Relaxed structures from a DFT study of the etch step *AlF2 + HCl(g) → *AlF2-Cl + H (on 1 N) (HCl splitting its H-Cl bond) on AlN(0001), with three F for every four top Al atoms

They can include metastable forms and reference structures, such as a clean host or a free molecule. Learned potentials proposed many of the starting structures, and made any amorphous part.

A slab (Al48F9H9N48), relaxed in r2SCAN+rVV10 with the first 57 atoms held:
114
Lattice="10.7517 0 0 -5.3759 9.3113 0 0 0 25" pbc="T T F"
H 1.787 0.009 6
H -0.885 1.552 6
H 1.787 3.095 6
H 7.163 3.113 6
H 4.49 4.656 6
H 1.787 6.216 6
H 7.163 6.198 6
H -0.885 7.759 6
H 1.787 9.302 6
N 7.169 0.002 7.022
N 4.48 1.552 7.022
N 9.854 1.552 7.023
N 1.793 3.105 7.023
N 7.169 3.102 7.022
N -0.896 4.656 7.022
N 4.478 4.656 7.023
N -3.583 6.209 7.022
N 1.793 6.206 7.023
N -0.898 7.759 7.023
N 4.48 7.759 7.022
N -3.583 9.309 7.023
Al 3.621 0.064 7.586
Al 0.896 1.552 7.617
Al 6.198 1.552 7.586
Al 3.621 3.04 7.586
Al -1.755 3.167 7.586
Al 0.823 4.656 7.586
Al 6.272 4.656 7.617
Al -1.755 6.144 7.586
Al 3.621 6.271 7.586
Al 0.896 7.759 7.617
Al 6.198 7.759 7.586
Al 3.621 9.248 7.586
N 3.584 0 9.481
N 8.96 0 9.481
N 0.896 1.552 9.481
N 6.272 1.552 9.481
N -1.792 3.104 9.481
N 3.584 3.104 9.481
N 0.896 4.656 9.481
N 6.272 4.656 9.481
N -1.792 6.207 9.481
N 3.584 6.207 9.481
N -4.48 7.759 9.481
N 0.896 7.759 9.481
Al 1.792 0 10.069
Al 7.168 0 10.069
Al -0.896 1.552 10.069
Al 4.48 1.552 10.069
Al 1.792 3.104 10.069
Al 7.168 3.104 10.069
Al -0.896 4.656 10.069
Al 4.48 4.656 10.069
Al -3.584 6.207 10.069
Al 1.792 6.207 10.069
Al -0.896 7.759 10.069
Al 4.48 7.759 10.069
N 4.51 1.564 11.924
N 1.785 3.069 11.923
N -0.921 4.635 11.924
N 4.458 4.676 11.923
N -3.59 6.237 11.923
N -0.862 7.748 11.923
N 1.792 0.002 11.961
N -0.892 1.555 12.004
N 7.166 3.108 11.961
N 1.79 6.208 11.961
N 4.481 7.756 12.005
N 1.788 9.309 12.004
Al 3.617 0 12.476
Al 3.584 3.104 12.487
Al 0.879 4.627 12.477
Al 6.255 4.685 12.485
Al -1.792 6.207 12.486
Al 8.96 0 12.638
Al 0.909 1.54 12.634
Al 6.275 1.569 12.626
Al 8.943 3.109 12.627
Al 3.568 6.202 12.627
Al 0.9 7.742 12.633
Al -4.467 7.771 12.627
N 3.707 0 14.292
N 3.584 3.105 14.325
N 0.834 4.548 14.293
N 6.21 4.764 14.299
N -1.792 6.209 14.324
N 8.96 0.001 14.545
N 0.962 1.532 14.572
N 6.256 1.619 14.566
N 8.908 3.151 14.568
N 3.533 6.16 14.567
N 0.88 7.692 14.571
N -4.414 7.779 14.567
Al 4.397 1.581 15.002
Al 1.859 3.161 15.005
Al 4.495 4.57 15.006
Al -0.882 4.742 15.003
Al -3.516 6.152 15.006
Al -0.979 7.73 15.002
Al 7.144 0.001 15.143
Al -0.885 1.573 15.144
Al 7.049 3.307 15.122
Al 1.673 6.002 15.123
Al 4.492 7.738 15.14
Al -3.347 9.309 15.123
F 3.132 1.358 16.316
F 5.327 3.579 16.316
F 2.301 4.373 16.316
F 7.681 4.944 16.317
F -0.051 5.729 16.315
F -2.253 7.955 16.313
F 6.946 0.004 16.802
F -0.789 1.746 16.802
F 4.593 7.566 16.799

A slab (Al48ClF9H10N48), relaxed in r2SCAN+rVV10 with the first 57 atoms held:
116
Lattice="10.7517 0 0 -5.3759 9.3113 0 0 0 25" pbc="T T F"
H 1.787 0.009 6
H -0.885 1.552 6
H 1.787 3.095 6
H 7.163 3.113 6
H 4.49 4.656 6
H 1.787 6.216 6
H 7.163 6.198 6
H -0.885 7.759 6
H 1.787 9.302 6
N 7.169 0.002 7.022
N 4.48 1.552 7.022
N 9.854 1.552 7.023
N 1.793 3.105 7.023
N 7.169 3.102 7.022
N -0.896 4.656 7.022
N 4.478 4.656 7.023
N -3.583 6.209 7.022
N 1.793 6.206 7.023
N -0.898 7.759 7.023
N 4.48 7.759 7.022
N -3.583 9.309 7.023
Al 3.621 0.064 7.586
Al 0.896 1.552 7.617
Al 6.198 1.552 7.586
Al 3.621 3.04 7.586
Al -1.755 3.167 7.586
Al 0.823 4.656 7.586
Al 6.272 4.656 7.617
Al -1.755 6.144 7.586
Al 3.621 6.271 7.586
Al 0.896 7.759 7.617
Al 6.198 7.759 7.586
Al 3.621 9.248 7.586
N 3.584 0 9.481
N 8.96 0 9.481
N 0.896 1.552 9.481
N 6.272 1.552 9.481
N -1.792 3.104 9.481
N 3.584 3.104 9.481
N 0.896 4.656 9.481
N 6.272 4.656 9.481
N -1.792 6.207 9.481
N 3.584 6.207 9.481
N -4.48 7.759 9.481
N 0.896 7.759 9.481
Al 1.792 0 10.069
Al 7.168 0 10.069
Al -0.896 1.552 10.069
Al 4.48 1.552 10.069
Al 1.792 3.104 10.069
Al 7.168 3.104 10.069
Al -0.896 4.656 10.069
Al 4.48 4.656 10.069
Al -3.584 6.207 10.069
Al 1.792 6.207 10.069
Al -0.896 7.759 10.069
Al 4.48 7.759 10.069
N 4.476 1.536 11.932
N 1.781 3.093 11.923
N 4.5 4.672 11.909
N -3.573 6.232 11.94
N 1.794 0.02 11.964
N -0.896 1.562 11.979
N 7.148 3.094 11.962
N -0.92 4.641 11.955
N 1.795 6.191 11.959
N -0.871 7.759 11.969
N 4.48 7.77 11.953
N 1.788 9.294 11.973
Al 3.587 3.114 12.463
Al 0.878 4.625 12.547
Al 6.28 4.682 12.516
Al 3.603 6.203 12.545
Al 8.959 0.006 12.598
Al 6.246 1.528 12.576
Al 0.899 1.571 12.617
Al 8.93 3.098 12.608
Al -1.78 6.211 12.569
Al 0.918 7.731 12.622
Al -4.48 7.783 12.564
Al -1.785 9.307 12.584
N 3.615 3.156 14.271
N 0.852 4.573 14.406
N 6.294 4.735 14.374
N -1.779 6.215 14.445
N 3.644 6.171 14.421
N -4.474 7.803 14.45
N 8.959 0.005 14.481
N 6.189 1.512 14.476
N 0.916 1.597 14.526
N 8.841 3.097 14.532
N 0.968 7.657 14.546
N -1.778 9.306 14.482
Al 6.988 3.117 14.98
Al 4.521 4.586 15.001
Al 1.874 6.015 14.997
Al -3.564 6.248 14.98
Al 1.804 0.03 15.069
Al 4.356 1.634 15.052
Al 9.836 1.567 15.128
Al 1.938 3.136 15.115
Al -0.918 4.642 15.072
Al -0.86 7.736 15.105
Al 4.473 7.751 15.058
Al 1.792 9.292 15.119
F 5.423 3.386 16.241
F 2.544 4.658 16.248
F 3.012 1.963 16.317
F -0.749 4.703 16.724
F 7.087 6.258 16.704
F 4.382 7.494 16.705
F 7.09 0.192 16.764
F -0.813 1.613 16.782
F -0.913 7.805 16.761
H -3.721 7.563 17.182
Cl -3.725 8.952 17.338

A slab (Al48ClF9H10N48), relaxed in r2SCAN+rVV10 with the first 57 atoms held:
116
Lattice="10.7517 0 0 -5.3759 9.3113 0 0 0 25" pbc="T T F"
H 1.787 0.009 6
H -0.885 1.552 6
H 1.787 3.095 6
H 7.163 3.113 6
H 4.49 4.656 6
H 1.787 6.216 6
H 7.163 6.198 6
H -0.885 7.759 6
H 1.787 9.302 6
N 7.169 0.002 7.022
N 4.48 1.552 7.022
N 9.854 1.552 7.023
N 1.793 3.105 7.023
N 7.169 3.102 7.022
N -0.896 4.656 7.022
N 4.478 4.656 7.023
N -3.583 6.209 7.022
N 1.793 6.206 7.023
N -0.898 7.759 7.023
N 4.48 7.759 7.022
N -3.583 9.309 7.023
Al 3.621 0.064 7.586
Al 0.896 1.552 7.617
Al 6.198 1.552 7.586
Al 3.621 3.04 7.586
Al -1.755 3.167 7.586
Al 0.823 4.656 7.586
Al 6.272 4.656 7.617
Al -1.755 6.144 7.586
Al 3.621 6.271 7.586
Al 0.896 7.759 7.617
Al 6.198 7.759 7.586
Al 3.621 9.248 7.586
N 3.584 0 9.481
N 8.96 0 9.481
N 0.896 1.552 9.481
N 6.272 1.552 9.481
N -1.792 3.104 9.481
N 3.584 3.104 9.481
N 0.896 4.656 9.481
N 6.272 4.656 9.481
N -1.792 6.207 9.481
N 3.584 6.207 9.481
N -4.48 7.759 9.481
N 0.896 7.759 9.481
Al 1.792 0 10.069
Al 7.168 0 10.069
Al -0.896 1.552 10.069
Al 4.48 1.552 10.069
Al 1.792 3.104 10.069
Al 7.168 3.104 10.069
Al -0.896 4.656 10.069
Al 4.48 4.656 10.069
Al -3.584 6.207 10.069
Al 1.792 6.207 10.069
Al -0.896 7.759 10.069
Al 4.48 7.759 10.069
N 4.489 1.535 11.931
N 1.796 3.072 11.908
N -0.921 4.651 11.949
N 4.482 4.683 11.918
N -3.574 6.235 11.929
N 1.783 0.012 11.96
N -0.898 1.575 11.994
N 7.159 3.092 11.966
N 1.797 6.195 11.954
N -0.868 7.76 11.954
N 4.469 7.758 11.981
N 1.791 9.296 11.979
Al 3.596 3.108 12.464
Al 0.895 4.616 12.491
Al 6.275 4.683 12.49
Al 8.959 0.012 12.602
Al 6.256 1.53 12.591
Al 0.902 1.566 12.617
Al 8.937 3.123 12.628
Al -1.784 6.226 12.556
Al 3.572 6.197 12.612
Al 0.914 7.728 12.63
Al -4.482 7.772 12.573
Al -1.789 9.303 12.558
N 3.641 3.134 14.276
N 0.883 4.501 14.303
N 6.279 4.736 14.316
N -1.781 6.245 14.431
N -1.793 9.297 14.429
N 8.971 0.025 14.493
N 6.215 1.521 14.509
N 0.924 1.582 14.532
N 0.949 7.665 14.539
N -4.48 7.78 14.468
N 8.871 3.177 14.602
N 3.573 6.163 14.556
Al 4.363 1.587 15.035
Al 6.98 3.164 15.015
Al 4.543 4.571 14.993
Al -0.826 4.746 15.006
Al -3.564 6.214 15.006
Al 4.465 7.755 15.038
Al 1.816 0.013 15.065
Al -0.902 1.599 15.135
Al 1.954 3.12 15.071
Al 1.707 5.962 15.144
Al -0.866 7.764 15.115
Al 1.793 9.279 15.121
F 3.137 1.854 16.332
F 5.487 3.463 16.26
F 2.432 4.481 16.289
F 0.057 5.603 16.34
F 7.165 5.903 16.653
F -0.959 8.115 16.741
F 7.214 0.08 16.778
F -0.807 1.748 16.794
F 4.578 7.73 16.767
H 5.715 8.341 17.202
Cl -3.817 9.02 17.341

A slab (Al48ClF9H10N48), relaxed in r2SCAN+rVV10 with the first 57 atoms held:
116
Lattice="10.7517 0 0 -5.3759 9.3113 0 0 0 25" pbc="T T F"
H 1.787 0.009 6
H -0.885 1.552 6
H 1.787 3.095 6
H 7.163 3.113 6
H 4.49 4.656 6
H 1.787 6.216 6
H 7.163 6.198 6
H -0.885 7.759 6
H 1.787 9.302 6
N 7.169 0.002 7.022
N 4.48 1.552 7.022
N 9.854 1.552 7.023
N 1.793 3.105 7.023
N 7.169 3.102 7.022
N -0.896 4.656 7.022
N 4.478 4.656 7.023
N -3.583 6.209 7.022
N 1.793 6.206 7.023
N -0.898 7.759 7.023
N 4.48 7.759 7.022
N -3.583 9.309 7.023
Al 3.621 0.064 7.586
Al 0.896 1.552 7.617
Al 6.198 1.552 7.586
Al 3.621 3.04 7.586
Al -1.755 3.167 7.586
Al 0.823 4.656 7.586
Al 6.272 4.656 7.617
Al -1.755 6.144 7.586
Al 3.621 6.271 7.586
Al 0.896 7.759 7.617
Al 6.198 7.759 7.586
Al 3.621 9.248 7.586
N 3.584 0 9.481
N 8.96 0 9.481
N 0.896 1.552 9.481
N 6.272 1.552 9.481
N -1.792 3.104 9.481
N 3.584 3.104 9.481
N 0.896 4.656 9.481
N 6.272 4.656 9.481
N -1.792 6.207 9.481
N 3.584 6.207 9.481
N -4.48 7.759 9.481
N 0.896 7.759 9.481
Al 1.792 0 10.069
Al 7.168 0 10.069
Al -0.896 1.552 10.069
Al 4.48 1.552 10.069
Al 1.792 3.104 10.069
Al 7.168 3.104 10.069
Al -0.896 4.656 10.069
Al 4.48 4.656 10.069
Al -3.584 6.207 10.069
Al 1.792 6.207 10.069
Al -0.896 7.759 10.069
Al 4.48 7.759 10.069
N 4.505 1.551 11.95
N 1.799 3.069 11.927
N 7.175 3.116 11.95
N -0.903 4.635 11.926
N 4.453 4.661 11.941
N -3.577 6.232 11.914
N -0.881 7.775 11.931
N 7.169 0.008 11.978
N 9.847 1.557 11.983
N 1.785 6.223 11.964
N 4.478 7.736 11.999
N -3.595 9.303 11.96
Al 3.589 3.084 12.549
Al 0.897 4.628 12.48
Al 6.266 4.685 12.476
Al -1.776 6.212 12.486
Al 3.588 0.01 12.554
Al 0.893 1.539 12.583
Al 6.29 1.578 12.618
Al 8.947 3.118 12.622
Al 3.561 6.188 12.63
Al -4.472 7.746 12.611
Al 0.885 7.779 12.601
Al 3.585 9.301 12.604
N 0.9 4.572 14.302
N 6.242 4.777 14.279
N -1.742 6.206 14.313
N 3.584 0.022 14.415
N 3.591 3.066 14.42
N 0.894 1.528 14.477
N 6.322 1.637 14.526
N -4.44 7.719 14.544
N 0.856 7.785 14.514
N 3.602 9.289 14.494
N -1.81 3.159 14.579
N 3.5 6.13 14.605
Al 1.811 3.098 15.002
Al 4.541 4.555 15.002
Al -0.825 4.755 15.01
Al -3.461 6.142 15.008
Al 1.607 6.136 15.025
Al 7.175 0.033 15.119
Al 4.505 1.547 15.102
Al 9.841 1.559 15.056
Al 7.063 3.33 15.146
Al 4.472 7.713 15.141
Al -0.985 7.757 15.065
Al -3.548 9.298 15.065
F 5.457 3.694 16.326
F 7.762 4.903 16.291
F 0.165 5.802 16.272
F -1.93 7.606 16.493
F 1.818 3.428 16.645
F 4.397 1.25 16.733
F -0.786 1.573 16.778
F 4.551 7.578 16.799
F 1.842 9.277 16.778
H 0.37 0.933 17.215
Cl 1.578 0.255 17.341
